Relaxed structures: I4/mcm Ta2Ni(101) on Fm-3m CaO(100)

4 cells of Ta2Ni(101) on 8 of CaO(100), with [1-1-1] along [001]; the film is strained by −0.9% and −4.0% in the plane and +2.1% along its normal. The learned potential PET-MAD placed the film on the substrate, for up to three pairs of terminations. DFT then relaxed up to 6 Å on each side of the interface, with the rest of the substrate held and the rest of the film rigid, and the same atoms of each slab alone.

The interface (64 Ca, 28 Ni, 64 O and 56 Ta atoms), relaxed in r2SCAN+rVV10:
212
Lattice="3.3892 3.3892 0 -13.5567 13.5567 0 0 0 44.8" pbc="T T F"
Ca -1.694 5.081 6.843
Ca 1.696 5.081 6.843
Ca -5.083 8.47 6.843
Ca -1.694 8.47 6.843
Ca -8.472 11.859 6.843
Ca -5.083 11.859 6.843
Ca -11.861 15.248 6.843
Ca -8.472 15.248 6.843
O -0.001 3.386 6.874
O 3.389 3.386 6.874
O -3.39 6.775 6.874
O -0.001 6.775 6.874
O -6.779 10.165 6.874
O -3.39 10.165 6.874
O -10.168 13.554 6.874
O -6.779 13.554 6.874
Ca 0.001 -0.001 9.209
O 1.694 1.694 9.219
Ca -3.388 3.388 9.209
Ca 0.001 3.388 9.209
O -1.695 5.084 9.219
O 1.694 5.084 9.219
Ca -6.778 6.777 9.209
Ca -3.389 6.777 9.209
O -5.085 8.473 9.219
O -1.695 8.473 9.219
Ca -10.167 10.167 9.209
Ca -6.778 10.166 9.209
O -8.474 11.862 9.219
O -5.085 11.862 9.219
Ca -10.167 13.556 9.209
O -8.474 15.251 9.219
O 0 0 11.601
Ca -1.695 1.695 11.601
Ca 1.695 1.695 11.601
O -3.389 3.389 11.601
O 0 3.389 11.601
Ca -5.084 5.084 11.601
Ca -1.695 5.084 11.601
O -6.778 6.778 11.601
O -3.389 6.778 11.601
Ca -8.473 8.473 11.601
Ca -5.084 8.473 11.601
O -10.167 10.167 11.601
O -6.778 10.168 11.601
Ca -11.862 11.862 11.601
Ca -8.473 11.862 11.601
O -10.167 13.557 11.601
Ca 0 0 13.997
O -1.695 1.695 13.997
O 1.695 1.695 13.997
Ca -3.389 3.389 13.997
Ca 0 3.389 13.997
O -5.084 5.084 13.997
O -1.695 5.084 13.997
Ca -6.778 6.778 13.997
Ca -3.389 6.778 13.997
O -8.473 8.473 13.997
O -5.084 8.473 13.997
Ca -10.167 10.167 13.997
Ca -6.778 10.168 13.997
O -11.862 11.862 13.997
O -8.473 11.862 13.997
Ca -10.167 13.557 13.997
O 0 0 16.394
Ca -1.695 1.695 16.394
Ca 1.695 1.695 16.394
O -3.389 3.389 16.394
O 0 3.389 16.394
Ca -5.084 5.084 16.394
Ca -1.695 5.084 16.394
O -6.778 6.778 16.394
O -3.389 6.778 16.394
Ca -8.473 8.473 16.394
Ca -5.084 8.473 16.394
O -10.167 10.167 16.394
O -6.778 10.168 16.394
Ca -11.862 11.862 16.394
Ca -8.473 11.862 16.394
O -10.167 13.557 16.394
Ca 0 0 18.79
O -1.695 1.695 18.79
O 1.695 1.695 18.79
Ca -3.389 3.389 18.79
Ca 0 3.389 18.79
O -5.084 5.084 18.79
O -1.695 5.084 18.79
Ca -6.778 6.778 18.79
Ca -3.389 6.778 18.79
O -8.473 8.473 18.79
O -5.084 8.473 18.79
Ca -10.167 10.167 18.79
Ca -6.778 10.168 18.79
O -11.862 11.862 18.79
O -8.473 11.862 18.79
Ca -10.167 13.557 18.79
Ca -1.673 1.674 21.137
O -10.231 13.489 21.141
Ca -11.912 15.177 21.139
Ca -8.516 15.183 21.126
O 0.002 3.386 21.157
O -3.349 3.489 21.214
Ca -5.038 5.148 21.231
Ca -1.607 5.134 21.173
O -6.71 6.809 21.237
O -3.334 6.826 21.23
Ca -8.495 8.496 21.168
Ca -5.05 8.533 21.195
O -6.779 10.163 21.164
Ca -8.505 11.839 21.159
O -6.802 13.528 21.173
O -10.221 16.877 21.154
O 1.73 5.031 23.315
O -8.627 15.081 23.304
O -5.167 11.886 23.387
Ca -10.283 13.419 23.549
Ca 0.067 3.348 23.594
Ca -3.059 3.479 23.591
Ca -3.259 6.873 23.589
Ca -6.801 10.204 23.572
Ca -10.315 16.707 23.554
O -1.463 5.277 23.739
Ca -6.781 7.05 23.693
Ca -6.91 13.525 23.693
O -4.97 5.226 23.78
O -4.947 8.602 23.761
O -8.556 11.791 23.845
O -12.053 15.017 23.809
Ta -1.05 5.656 25.787
Ta -5.09 5.169 25.937
Ta -4.689 8.745 25.853
Ta -8.569 11.647 25.938
Ta -12.398 14.578 25.866
Ni 1.508 4.394 26.161
Ni -11.054 12.367 26.195
Ni -6.942 9.598 26.305
Ni -3.34 6.727 26.42
Ta -5.599 11.729 26.567
Ta -9.758 14.501 26.717
Ta -0.752 3.175 26.757
Ta -6.442 7.255 27.591
Ta -7.329 13.533 27.769
Ta 1.936 2.578 27.934
Ta -2.633 4.788 27.897
Ni -1.383 7.071 28.059
Ni -0.303 1.273 28.175
Ni -5.411 9.727 28.16
Ni -9.595 12.354 28.188
Ta 0.464 5.258 28.43
Ta -7.877 10.427 28.518
Ta -12.042 13.058 28.492
Ta -3.704 7.9 28.623
Ta -0.711 3.249 29.772
Ta -4.908 5.798 29.815
Ta -5.737 11.753 29.776
Ta -9.913 14.348 29.808
Ni 1.125 1.426 30.126
Ni -3.226 3.861 30.119
Ni -3.989 9.894 30.105
Ni -8.182 12.446 30.095
Ta -6.197 8.663 30.399
Ta -10.398 11.256 30.449
Ta 2.285 3.635 30.509
Ta -2.019 6.104 30.45
Ta 0.495 5.307 31.71
Ta -3.742 7.849 31.71
Ta -7.978 10.391 31.71
Ta -12.214 12.933 31.71
Ni -1.717 4.12 32.066
Ni -5.954 6.662 32.066
Ni -6.801 12.593 32.066
Ni -11.037 15.135 32.066
Ta 0.052 2.252 32.4
Ta -4.185 4.794 32.4
Ta -5.032 10.725 32.4
Ta -9.268 13.267 32.4
Ta 2.214 3.591 33.644
Ta -2.022 6.133 33.644
Ta -6.259 8.675 33.644
Ta -10.495 11.217 33.644
Ni -0.253 4.268 33.985
Ni -4.489 6.81 33.985
Ni -8.726 9.352 33.985
Ni -9.573 15.283 33.985
Ta -2.474 3.1 34.332
Ta -3.322 9.031 34.332
Ta -7.558 11.573 34.332
Ta -11.795 14.115 34.332
Ta 0 2.26 35.585
Ta -4.237 4.802 35.585
Ta -5.084 10.733 35.585
Ta -9.321 13.275 35.585
Ni 1.204 4.475 35.898
Ni -3.033 7.017 35.898
Ni -7.269 9.559 35.898
Ni -11.506 12.1 35.898
Ta -1.265 5.158 36.24
Ta -5.501 7.7 36.24
Ta -9.738 10.241 36.24
Ta -10.585 16.173 36.24
Ta -2.478 3.112 37.425
Ta -3.325 9.043 37.425
Ta -7.562 11.585 37.425
Ta -11.798 14.127 37.425
Ni -0.695 1.263 37.88
Ni -1.542 7.194 37.88
Ni -5.779 9.736 37.88
Ni -10.015 12.278 37.88
Ta 0.487 3.474 38.035
Ta -3.75 6.016 38.035
Ta -7.986 8.557 38.035
Ta -8.833 14.489 38.035

The strained slab of I4/mcm Ta2Ni(101) alone (28 Ni and 56 Ta atoms), relaxed in r2SCAN+rVV10:
84
Lattice="3.3892 3.3892 0 -13.5567 13.5567 0 0 0 25.6" pbc="T T F"
Ta -0.165 6.436 6.786
Ta -4.402 8.978 6.786
Ta -8.638 11.52 6.786
Ta -12.874 14.064 6.786
Ni 1.624 4.512 6.911
Ni -2.612 7.054 6.911
Ni -6.849 9.596 6.911
Ni -11.085 12.138 6.911
Ta -0.569 3.316 7.39
Ta -4.806 5.857 7.39
Ta -5.653 11.788 7.39
Ta -9.89 14.33 7.389
Ta 1.929 2.474 8.568
Ta -2.308 5.015 8.568
Ta -6.545 7.557 8.568
Ta -7.392 13.488 8.568
Ni -0.307 1.286 8.92
Ni -1.155 7.217 8.92
Ni -5.391 9.759 8.919
Ni -9.628 12.301 8.919
Ta 0.624 5.326 9.216
Ta -3.613 7.868 9.216
Ta -7.849 10.41 9.216
Ta -12.086 12.952 9.216
Ta -0.624 3.288 10.52
Ta -4.86 5.83 10.52
Ta -5.707 11.761 10.519
Ta -9.944 14.303 10.52
Ni 1.143 1.409 10.84
Ni -3.094 3.951 10.84
Ni -3.941 9.882 10.84
Ni -8.177 12.424 10.84
Ta 2.317 3.616 11.2
Ta -1.92 6.158 11.2
Ta -6.156 8.7 11.2
Ta -10.393 11.242 11.2
Ta 0.543 5.326 12.445
Ta -3.693 7.868 12.445
Ta -7.93 10.409 12.445
Ta -12.166 12.951 12.445
Ni -1.669 4.139 12.8
Ni -5.905 6.681 12.8
Ni -6.753 12.612 12.8
Ni -10.989 15.154 12.8
Ta 0.1 2.271 13.135
Ta -4.136 4.812 13.135
Ta -4.984 10.743 13.135
Ta -9.22 13.285 13.135
Ta 2.263 3.61 14.379
Ta -1.974 6.152 14.379
Ta -6.21 8.693 14.379
Ta -10.447 11.235 14.379
Ni -0.205 4.287 14.72
Ni -4.441 6.828 14.72
Ni -8.678 9.37 14.72
Ni -9.525 15.301 14.72
Ta -2.426 3.119 15.066
Ta -3.273 9.05 15.066
Ta -7.51 11.592 15.066
Ta -11.746 14.134 15.066
Ta 0.048 2.279 16.319
Ta -4.189 4.821 16.319
Ta -5.036 10.752 16.319
Ta -9.272 13.293 16.319
Ni 1.252 4.493 16.632
Ni -2.984 7.035 16.632
Ni -7.221 9.577 16.632
Ni -11.457 12.119 16.632
Ta -1.217 5.176 16.974
Ta -5.453 7.718 16.974
Ta -9.69 10.26 16.974
Ta -10.537 16.191 16.974
Ta -2.43 3.131 18.16
Ta -3.277 9.062 18.16
Ta -7.513 11.604 18.16
Ta -11.75 14.146 18.16
Ni -0.647 1.281 18.614
Ni -1.494 7.212 18.614
Ni -5.731 9.754 18.614
Ni -9.967 12.296 18.614
Ta 0.535 3.492 18.77
Ta -3.701 6.034 18.77
Ta -7.938 8.576 18.77
Ta -8.785 14.507 18.77

The interface (64 Ca, 28 Ni, 64 O and 56 Ta atoms), relaxed in r2SCAN+rVV10:
212
Lattice="3.3892 3.3892 0 -13.5567 13.5567 0 0 0 44.8" pbc="T T F"
O -0.001 3.386 6.702
O 3.389 3.386 6.702
Ca -1.694 5.081 6.671
Ca 1.696 5.081 6.671
O -3.39 6.775 6.702
O -0.001 6.775 6.702
Ca -5.083 8.47 6.671
Ca -1.694 8.47 6.671
O -6.779 10.165 6.702
O -3.39 10.165 6.702
Ca -8.472 11.859 6.671
Ca -5.083 11.859 6.671
O -10.168 13.554 6.702
O -6.779 13.554 6.702
Ca -11.861 15.248 6.671
Ca -8.472 15.248 6.671
Ca 0.001 -0.001 9.037
O 1.694 1.694 9.047
Ca -3.388 3.388 9.037
Ca 0.001 3.388 9.037
O -1.695 5.084 9.047
O 1.694 5.084 9.047
Ca -6.778 6.777 9.037
Ca -3.389 6.777 9.037
O -5.085 8.473 9.047
O -1.695 8.473 9.047
Ca -10.167 10.167 9.037
Ca -6.778 10.166 9.037
O -8.474 11.862 9.047
O -5.085 11.862 9.047
Ca -10.167 13.556 9.037
O -8.474 15.251 9.047
O 0 0 11.429
Ca -1.695 1.695 11.429
Ca 1.695 1.695 11.429
O -3.389 3.389 11.429
O 0 3.389 11.429
Ca -5.084 5.084 11.429
Ca -1.695 5.084 11.429
O -6.778 6.778 11.429
O -3.389 6.778 11.429
Ca -8.473 8.473 11.429
Ca -5.084 8.473 11.429
O -10.167 10.167 11.429
O -6.778 10.168 11.429
Ca -11.862 11.862 11.429
Ca -8.473 11.862 11.429
O -10.167 13.557 11.429
Ca 0 0 13.826
O -1.695 1.695 13.826
O 1.695 1.695 13.826
Ca -3.389 3.389 13.826
Ca 0 3.389 13.826
O -5.084 5.084 13.826
O -1.695 5.084 13.826
Ca -6.778 6.778 13.826
Ca -3.389 6.778 13.826
O -8.473 8.473 13.826
O -5.084 8.473 13.826
Ca -10.167 10.167 13.826
Ca -6.778 10.168 13.826
O -11.862 11.862 13.826
O -8.473 11.862 13.826
Ca -10.167 13.557 13.826
O 0 0 16.222
Ca -1.695 1.695 16.222
Ca 1.695 1.695 16.222
O -3.389 3.389 16.222
O 0 3.389 16.222
Ca -5.084 5.084 16.222
Ca -1.695 5.084 16.222
O -6.778 6.778 16.222
O -3.389 6.778 16.222
Ca -8.473 8.473 16.222
Ca -5.084 8.473 16.222
O -10.167 10.167 16.222
O -6.778 10.168 16.222
Ca -11.862 11.862 16.222
Ca -8.473 11.862 16.222
O -10.167 13.557 16.222
Ca 0 0 18.619
O -1.695 1.695 18.619
O 1.695 1.695 18.619
Ca -3.389 3.389 18.619
Ca 0 3.389 18.619
O -5.084 5.084 18.619
O -1.695 5.084 18.619
Ca -6.778 6.778 18.619
Ca -3.389 6.778 18.619
O -8.473 8.473 18.619
O -5.084 8.473 18.619
Ca -10.167 10.167 18.619
Ca -6.778 10.168 18.619
O -11.862 11.862 18.619
O -8.473 11.862 18.619
Ca -10.167 13.557 18.619
O -3.378 3.408 20.928
Ca 1.616 1.64 20.984
O 0 3.324 20.967
Ca 1.695 5.03 20.952
Ca -1.662 5.079 20.957
Ca -5.016 5.159 20.984
O -6.721 6.842 21.043
O -3.33 6.881 21.015
Ca -8.447 8.501 21.02
Ca -5.018 8.532 21.02
O -6.756 10.205 21.045
Ca -8.507 11.853 21.028
O -10.22 13.522 21.04
O -6.802 13.537 21.049
Ca -8.516 15.21 21.027
O -10.213 16.857 21.02
Ca -3.261 3.298 23.191
O 1.644 4.971 23.15
O -1.631 5.069 23.25
O -4.893 5.286 23.248
O -8.398 8.555 23.28
O -8.575 15.169 23.3
Ca 3.128 3.244 23.414
Ca -0.064 3.36 23.533
Ca -6.581 6.92 23.469
Ca -3.108 6.923 23.459
Ca -6.755 10.256 23.47
Ca -10.309 13.525 23.481
Ca -6.844 13.494 23.482
O -8.573 11.833 23.619
O 1.436 1.512 23.733
O -4.922 8.642 23.669
Ni -4.426 5.347 25.12
Ni -1.856 4.725 25.238
Ni -8.264 8.408 25.252
Ni -8.368 15.131 25.287
Ta -8.822 11.799 25.744
Ta 0.922 1.079 25.782
Ta -4.894 8.984 25.751
Ta -0.498 6.641 26.124
Ta -1.21 2.491 26.843
Ta -6.468 10.973 26.941
Ta -10.503 13.617 26.922
Ta -2.402 8.419 27.044
Ni -0.11 4.61 27.213
Ni -4.521 7.138 27.235
Ni -8.682 9.804 27.235
Ni -9.403 15.866 27.236
Ta -6.991 7.858 27.357
Ta -7.675 13.906 27.385
Ta 1.782 2.955 27.479
Ta -2.73 5.392 27.535
Ta 0.481 0.893 28.836
Ta -4.798 9.232 28.79
Ta -8.94 11.829 28.807
Ta -0.487 6.691 28.89
Ni 1.339 4.872 29.124
Ni -11.372 12.5 29.144
Ni -3.007 7.372 29.207
Ni -7.217 9.896 29.157
Ta -0.89 3.677 29.507
Ta -6.026 12.132 29.535
Ta -10.193 14.723 29.532
Ta -5.204 6.207 29.584
Ta -2.691 5.363 30.745
Ta -7.775 13.858 30.746
Ta 1.559 2.851 30.758
Ta -6.949 7.924 30.755
Ni -0.677 1.65 31.116
Ni -1.524 7.581 31.116
Ni -5.761 10.123 31.116
Ni -9.997 12.665 31.116
Ta 0.245 5.713 31.451
Ta -3.992 8.254 31.451
Ta -8.228 10.796 31.451
Ta -12.465 13.338 31.451
Ta -0.985 3.653 32.72
Ta -5.221 6.195 32.72
Ta -6.069 12.126 32.72
Ta -10.305 14.668 32.72
Ni 0.788 1.795 33.041
Ni -3.449 4.337 33.041
Ni -4.296 10.268 33.041
Ni -8.533 12.81 33.041
Ta 1.958 4.005 33.381
Ta -2.278 6.547 33.381
Ta -6.515 9.089 33.381
Ta -10.751 11.631 33.381
Ta 0.208 5.71 34.602
Ta -4.029 8.252 34.602
Ta -8.265 10.794 34.602
Ta -12.502 13.336 34.602
Ni -2.009 4.538 34.988
Ni -6.246 7.08 34.988
Ni -7.093 13.011 34.988
Ni -11.329 15.553 34.988
Ta -0.238 2.638 35.301
Ta -4.474 5.179 35.301
Ta -5.322 11.111 35.301
Ta -9.558 13.652 35.301
Ta 1.961 3.959 36.698
Ta -2.275 6.501 36.698
Ta -6.512 9.043 36.698
Ta -10.748 11.585 36.698
Ni -0.528 4.654 36.903
Ni -4.765 7.196 36.903
Ni -9.001 9.738 36.903
Ni -9.848 15.669 36.903
Ta -2.747 3.407 37.179
Ta -3.594 9.338 37.179
Ta -7.831 11.88 37.179
Ta -12.067 14.422 37.179
Ta -0.228 2.662 38.191
Ta -4.465 5.204 38.191
Ta -5.312 11.135 38.191
Ta -9.548 13.677 38.191

The strained slab of I4/mcm Ta2Ni(101) alone (28 Ni and 56 Ta atoms), relaxed in r2SCAN+rVV10:
84
Lattice="3.3892 3.3892 0 -13.5567 13.5567 0 0 0 25.92" pbc="T T F"
Ni -1.628 4.512 6.492
Ni -2.977 6.669 6.566
Ni -7.737 8.483 6.598
Ni -11.519 11.588 6.616
Ta -0.441 6.818 6.96
Ta -4.678 9.234 7.025
Ta -8.937 11.821 7.021
Ta 0.441 0.755 7.104
Ta -1.269 2.539 8.129
Ta -2.199 8.559 8.121
Ta -6.406 11.045 8.061
Ta -10.644 13.621 8.086
Ni -0.084 4.743 8.35
Ni -8.61 9.826 8.428
Ni -4.383 7.296 8.476
Ni -9.467 15.745 8.476
Ta 1.63 2.865 8.613
Ta -2.623 5.44 8.642
Ta -6.82 7.959 8.687
Ta -7.684 13.862 8.656
Ta 0.416 0.821 10.011
Ta -0.447 6.73 9.984
Ta -4.663 9.309 10.009
Ta -8.925 11.814 9.997
Ni 1.331 4.857 10.336
Ni -2.89 7.418 10.348
Ni -7.128 9.958 10.33
Ni -11.368 12.491 10.335
Ta -0.863 3.687 10.696
Ta -5.103 6.232 10.732
Ta -5.957 12.156 10.704
Ta -10.195 14.694 10.721
Ta 1.599 2.852 11.929
Ta -2.636 5.381 11.918
Ta -6.883 7.943 11.93
Ta -7.726 13.863 11.923
Ni -0.623 1.659 12.296
Ni -1.471 7.59 12.296
Ni -5.707 10.132 12.296
Ni -9.944 12.674 12.296
Ta 0.298 5.721 12.63
Ta -3.938 8.263 12.63
Ta -8.175 10.805 12.63
Ta -12.411 13.347 12.63
Ta -0.932 3.662 13.899
Ta -5.168 6.204 13.899
Ta -6.015 12.135 13.899
Ta -10.252 14.677 13.899
Ni 0.841 1.804 14.22
Ni -3.395 4.346 14.22
Ni -4.243 10.277 14.22
Ni -8.479 12.819 14.22
Ta 2.012 4.014 14.56
Ta -2.225 6.556 14.56
Ta -6.461 9.098 14.56
Ta -10.698 11.64 14.56
Ta 0.261 5.719 15.781
Ta -3.976 8.261 15.781
Ta -8.212 10.803 15.781
Ta -12.449 13.345 15.781
Ni -1.956 4.547 16.167
Ni -6.192 7.089 16.167
Ni -7.04 13.02 16.167
Ni -11.276 15.562 16.167
Ta -0.185 2.647 16.48
Ta -4.421 5.188 16.48
Ta -5.268 11.119 16.48
Ta -9.505 13.661 16.48
Ta 2.015 3.968 17.878
Ta -2.222 6.51 17.878
Ta -6.458 9.052 17.878
Ta -10.695 11.594 17.878
Ni -0.475 4.663 18.083
Ni -4.711 7.205 18.083
Ni -8.948 9.746 18.083
Ni -9.795 15.678 18.083
Ta -2.694 3.416 18.359
Ta -3.541 9.347 18.359
Ta -7.777 11.889 18.359
Ta -12.014 14.431 18.359
Ta -0.175 2.671 19.371
Ta -4.411 5.213 19.371
Ta -5.258 11.144 19.371
Ta -9.495 13.686 19.371

The interface (64 Ca, 28 Ni, 64 O and 56 Ta atoms), relaxed in r2SCAN+rVV10:
212
Lattice="3.3892 3.3892 0 -13.5567 13.5567 0 0 0 46.08" pbc="T T F"
O -0.001 3.386 7.139
O 3.389 3.386 7.139
Ca -1.694 5.081 7.108
Ca 1.696 5.081 7.108
O -3.39 6.775 7.139
O -0.001 6.775 7.139
Ca -5.083 8.47 7.108
Ca -1.694 8.47 7.108
O -6.779 10.165 7.139
O -3.39 10.165 7.139
Ca -8.472 11.859 7.108
Ca -5.083 11.859 7.108
O -10.168 13.554 7.139
O -6.779 13.554 7.139
Ca -11.861 15.248 7.108
Ca -8.472 15.248 7.108
Ca 0.001 -0.001 9.474
O 1.694 1.694 9.484
Ca -3.388 3.388 9.474
Ca 0.001 3.388 9.474
O -1.695 5.084 9.484
O 1.694 5.084 9.484
Ca -6.778 6.777 9.474
Ca -3.389 6.777 9.474
O -5.085 8.473 9.484
O -1.695 8.473 9.484
Ca -10.167 10.167 9.474
Ca -6.778 10.166 9.474
O -8.474 11.862 9.484
O -5.085 11.862 9.484
Ca -10.167 13.556 9.474
O -8.474 15.251 9.484
O 0 0 11.866
Ca -1.695 1.695 11.866
Ca 1.695 1.695 11.866
O -3.389 3.389 11.866
O 0 3.389 11.866
Ca -5.084 5.084 11.866
Ca -1.695 5.084 11.866
O -6.778 6.778 11.866
O -3.389 6.778 11.866
Ca -8.473 8.473 11.866
Ca -5.084 8.473 11.866
O -10.167 10.167 11.866
O -6.778 10.168 11.866
Ca -11.862 11.862 11.866
Ca -8.473 11.862 11.866
O -10.167 13.557 11.866
Ca 0 0 14.262
O -1.695 1.695 14.262
O 1.695 1.695 14.262
Ca -3.389 3.389 14.262
Ca 0 3.389 14.262
O -5.084 5.084 14.262
O -1.695 5.084 14.262
Ca -6.778 6.778 14.262
Ca -3.389 6.778 14.262
O -8.473 8.473 14.262
O -5.084 8.473 14.262
Ca -10.167 10.167 14.262
Ca -6.778 10.168 14.262
O -11.862 11.862 14.262
O -8.473 11.862 14.262
Ca -10.167 13.557 14.262
O 0 0 16.659
Ca -1.695 1.695 16.659
Ca 1.695 1.695 16.659
O -3.389 3.389 16.659
O 0 3.389 16.659
Ca -5.084 5.084 16.659
Ca -1.695 5.084 16.659
O -6.778 6.778 16.659
O -3.389 6.778 16.659
Ca -8.473 8.473 16.659
Ca -5.084 8.473 16.659
O -10.167 10.167 16.659
O -6.778 10.168 16.659
Ca -11.862 11.862 16.659
Ca -8.473 11.862 16.659
O -10.167 13.557 16.659
Ca 0 0 19.055
O -1.695 1.695 19.055
O 1.695 1.695 19.055
Ca -3.389 3.389 19.055
Ca 0 3.389 19.055
O -5.084 5.084 19.055
O -1.695 5.084 19.055
Ca -6.778 6.778 19.055
Ca -3.389 6.778 19.055
O -8.473 8.473 19.055
O -5.084 8.473 19.055
Ca -10.167 10.167 19.055
Ca -6.778 10.168 19.055
O -11.862 11.862 19.055
O -8.473 11.862 19.055
Ca -10.167 13.557 19.055
Ca -1.688 1.692 21.381
Ca 1.64 1.718 21.416
O -3.396 3.417 21.387
O 0.017 3.377 21.395
O 3.368 3.378 21.424
Ca -5.021 5.071 21.412
Ca -1.689 5.097 21.389
O -3.354 6.798 21.44
Ca -5.044 8.45 21.45
Ca -8.509 15.273 21.424
O -6.742 6.757 21.458
Ca -5.072 11.812 21.529
Ca -8.472 11.892 21.518
O -10.195 13.57 21.455
O -10.114 10.143 21.555
O -6.827 10.176 21.581
O -1.675 1.684 23.582
O -1.683 5.128 23.602
O -8.553 15.318 23.619
O -5 8.37 23.651
Ca -3.236 3.255 23.771
Ca -0.126 3.543 23.832
Ca 3.269 3.399 23.883
Ca -6.544 6.615 23.88
Ca -10.256 10.4 23.95
Ca -10.36 13.698 23.865
Ca -3.236 6.803 23.959
Ca -6.732 9.94 24.016
O 1.509 1.757 24.079
O -4.822 5.01 24.142
O -8.55 12.089 24.112
O -4.962 11.553 24.163
Ta 1.084 1.962 26.118
Ta -4.219 4.774 26.146
Ta -8.705 12.637 26.137
Ta -4.807 10.976 26.169
Ta -1.675 5.838 27.164
Ta -5.822 8.589 27.181
Ta 2.782 3.583 27.254
Ni 0.189 4.026 27.331
Ta -10.209 10.909 27.295
Ni -9.2 15.078 27.291
Ni -4.074 6.753 27.447
Ta -2.15 2.931 27.621
Ni -8.329 9.32 27.637
Ta -2.969 8.985 27.68
Ta -11.268 13.851 27.828
Ta -7.112 11.382 27.895
Ta 0.44 2.148 29.07
Ta -3.861 4.624 29.062
Ta -4.639 10.58 29.134
Ta -8.891 13.095 29.128
Ni 1.581 4.367 29.389
Ni -2.66 6.871 29.4
Ni -6.853 9.396 29.482
Ni -11.14 11.915 29.457
Ta -0.888 4.979 29.703
Ta -5.089 7.538 29.733
Ta -10.174 16.003 29.763
Ta -9.34 10.066 29.877
Ta -2.125 2.944 31.002
Ta -2.947 8.875 31.018
Ta -11.441 13.977 31.044
Ta -7.208 11.406 31.065
Ni -0.36 1.082 31.351
Ni -1.203 6.995 31.351
Ni -5.42 9.535 31.389
Ni -9.688 12.104 31.394
Ta 0.811 3.282 31.73
Ta -3.426 5.824 31.73
Ta -7.662 8.366 31.73
Ta -8.509 14.297 31.73
Ta -0.947 4.987 32.969
Ta -5.184 7.529 32.969
Ta -9.42 10.071 32.969
Ta -10.268 16.002 32.969
Ni 1.077 1.259 33.325
Ni -3.16 3.801 33.325
Ni -4.007 9.732 33.325
Ni -8.243 12.274 33.325
Ta -1.391 1.932 33.659
Ta -2.238 7.863 33.659
Ta -6.474 10.405 33.659
Ta -10.711 12.947 33.659
Ta 0.764 3.283 34.896
Ta -3.472 5.825 34.896
Ta -7.709 8.367 34.896
Ta -8.556 14.298 34.896
Ni -1.689 3.945 35.245
Ni -5.926 6.486 35.245
Ni -6.773 12.417 35.245
Ni -11.01 14.959 35.245
Ta -0.52 6.167 35.582
Ta -4.756 8.709 35.582
Ta -8.993 11.251 35.582
Ta -13.229 13.792 35.582
Ta -1.39 1.985 36.952
Ta -2.237 7.916 36.952
Ta -6.474 10.458 36.952
Ta -10.71 13 36.952
Ni -0.259 4.172 37.194
Ni -4.496 6.713 37.194
Ni -8.732 9.255 37.194
Ni -9.579 15.186 37.194
Ta 1.514 2.325 37.423
Ta -2.723 4.867 37.423
Ta -6.959 7.408 37.423
Ta -7.806 13.339 37.423
Ta -0.485 6.155 38.571
Ta -4.721 8.697 38.571
Ta -8.958 11.239 38.571
Ta -13.194 13.781 38.571
Ni 1.33 4.21 39.038
Ni -2.906 6.752 39.038
Ni -7.143 9.294 39.038
Ni -11.379 11.836 39.038

The strained slab of I4/mcm Ta2Ni(101) alone (28 Ni and 56 Ta atoms), relaxed in r2SCAN+rVV10:
84
Lattice="3.3892 3.3892 0 -13.5567 13.5567 0 0 0 25.92" pbc="T T F"
Ta 0.519 2.111 6.545
Ta -3.717 4.653 6.545
Ta -4.564 10.584 6.545
Ta -8.801 13.126 6.545
Ta 2.718 3.379 7.552
Ta -1.518 5.921 7.552
Ta -5.755 8.463 7.552
Ta -9.991 11.005 7.552
Ni 0.231 4.13 7.806
Ni -4.006 6.672 7.806
Ni -8.242 9.214 7.806
Ni -9.09 15.145 7.806
Ta -2.004 2.938 8.032
Ta -2.851 8.868 8.032
Ta -7.088 11.41 8.032
Ta -11.324 13.952 8.032
Ta 0.479 2.105 9.403
Ta -3.758 4.647 9.403
Ta -4.605 10.578 9.403
Ta -8.841 13.12 9.403
Ni 1.66 4.335 9.746
Ni -2.576 6.876 9.746
Ni -6.813 9.418 9.746
Ni -11.049 11.96 9.746
Ta -0.784 5.001 10.11
Ta -5.021 7.543 10.11
Ta -9.257 10.084 10.11
Ta -10.104 16.016 10.11
Ta -2.036 2.955 11.35
Ta -2.883 8.886 11.35
Ta -7.12 11.428 11.35
Ta -11.356 13.97 11.35
Ni -0.28 1.087 11.691
Ni -1.127 7.018 11.691
Ni -5.364 9.56 11.691
Ni -9.6 12.102 11.691
Ta 0.887 3.296 12.047
Ta -3.35 5.838 12.047
Ta -7.586 8.38 12.047
Ta -8.433 14.311 12.047
Ta -0.871 5.002 13.286
Ta -5.108 7.543 13.286
Ta -9.344 10.085 13.286
Ta -10.191 16.016 13.286
Ni 1.153 1.273 13.642
Ni -3.083 3.815 13.642
Ni -3.931 9.746 13.642
Ni -8.167 12.288 13.642
Ta -1.314 1.946 13.976
Ta -2.162 7.878 13.976
Ta -6.398 10.419 13.976
Ta -10.635 12.961 13.976
Ta 0.84 3.297 15.213
Ta -3.396 5.839 15.213
Ta -7.633 8.381 15.213
Ta -8.48 14.312 15.213
Ni -1.613 3.959 15.562
Ni -5.85 6.5 15.562
Ni -6.697 12.431 15.562
Ni -10.933 14.973 15.562
Ta -0.444 6.181 15.899
Ta -4.68 8.723 15.899
Ta -8.917 11.265 15.899
Ta -13.153 13.806 15.899
Ta -1.314 1.999 17.269
Ta -2.161 7.931 17.269
Ta -6.397 10.472 17.269
Ta -10.634 13.014 17.269
Ni -0.183 4.186 17.511
Ni -4.419 6.728 17.511
Ni -8.656 9.27 17.511
Ni -9.503 15.201 17.511
Ta 1.59 2.339 17.74
Ta -2.646 4.881 17.74
Ta -6.883 7.423 17.74
Ta -7.73 13.354 17.74
Ta -0.409 6.17 18.887
Ta -4.645 8.711 18.887
Ta -8.882 11.253 18.887
Ta -13.118 13.795 18.887
Ni 1.407 4.224 19.355
Ni -2.83 6.766 19.355
Ni -7.066 9.308 19.355
Ni -11.303 11.85 19.355
